Relaxed structures: P63/mmc K3P(0001) on P63/mmc WSe2(0001)

1 cell of K3P(0001) on 3 of WSe2(0001), with [2-1-10] along [1-100]; the film is strained by +1.3% and +1.3% in the plane and +0.1% along its normal. The learned potential PET-MAD placed the film on the substrate, for up to three pairs of terminations. DFT then relaxed up to 6 Å on each side of the interface, with the rest of the substrate held and the rest of the film rigid, and the same atoms of each slab alone.

The interface (15 K, 5 P, 24 Se and 12 W atoms), relaxed in r2SCAN+rVV10:
56
Lattice="0 5.7146 0 -4.949 -2.8573 0 0 0 64" pbc="T T F"
Se -4.942 0.946 7.355
Se -1.643 0.946 7.355
Se -3.293 3.803 7.355
W -4.945 -0.959 9.019
W -3.296 1.898 9.019
W -1.646 4.755 9.019
Se -4.945 0.945 10.679
Se -1.646 0.945 10.679
Se -3.295 3.802 10.679
Se -1.65 -0.952 13.995
Se -3.299 1.905 13.995
Se 0 1.905 13.995
W -3.299 -1.905 15.661
W -1.65 0.952 15.661
W 0 3.81 15.661
Se -1.65 -0.952 17.328
Se -3.299 1.905 17.328
Se 0 1.905 17.328
Se -3.299 -1.905 20.537
Se -1.65 0.952 20.537
Se 0 3.81 20.537
W -1.65 -0.952 22.203
W -3.299 1.905 22.203
W 0 1.905 22.203
Se -3.299 -1.905 23.869
Se -1.65 0.952 23.869
Se 0 3.81 23.869
Se -3.309 1.87 27.134
Se -0.006 1.869 27.133
Se -1.656 4.729 27.133
W -1.657 0.92 28.804
W -3.304 3.774 28.803
W -0.01 3.773 28.804
Se -3.316 1.866 30.474
Se 0 1.864 30.475
Se -1.656 4.736 30.475
K -1.66 2.811 33.254
K -3.3 -0.052 34.598
P 0 5.662 34.965
K -1.638 2.8 36.623
K -4.937 2.798 38.22
K -3.287 -0.059 39.906
P -1.636 2.799 39.905
K -4.937 2.799 41.591
K -1.639 2.798 43.206
K -3.289 -0.059 44.891
P -4.938 2.798 44.892
K -1.639 2.798 46.577
K -4.937 2.798 48.192
K -3.287 -0.059 49.877
P -1.636 2.799 49.877
K -4.937 2.799 51.563
K -1.641 2.795 53.167
K -3.284 -0.061 54.878
P -4.944 2.783 54.876
K -1.64 2.799 56.617

The strained slab of P63/mmc K3P(0001) alone (15 K and 5 P atoms), relaxed in r2SCAN+rVV10:
20
Lattice="0 5.7146 0 -4.949 -2.8573 0 0 0 38.4" pbc="T T F"
K -1.63 2.795 7.47
K -3.274 -0.066 9.216
P -4.924 2.789 9.215
K -1.623 2.792 10.931
K -4.924 2.794 12.534
K -3.274 -0.063 14.219
P -1.623 2.795 14.219
K -4.924 2.794 15.905
K -1.625 2.794 17.52
K -3.276 -0.063 19.204
P -4.924 2.794 19.205
K -1.625 2.794 20.89
K -4.924 2.794 22.506
K -3.274 -0.063 24.191
P -1.623 2.795 24.191
K -4.924 2.794 25.877
K -1.627 2.791 27.481
K -3.271 -0.065 29.192
P -4.931 2.778 29.19
K -1.627 2.795 30.93
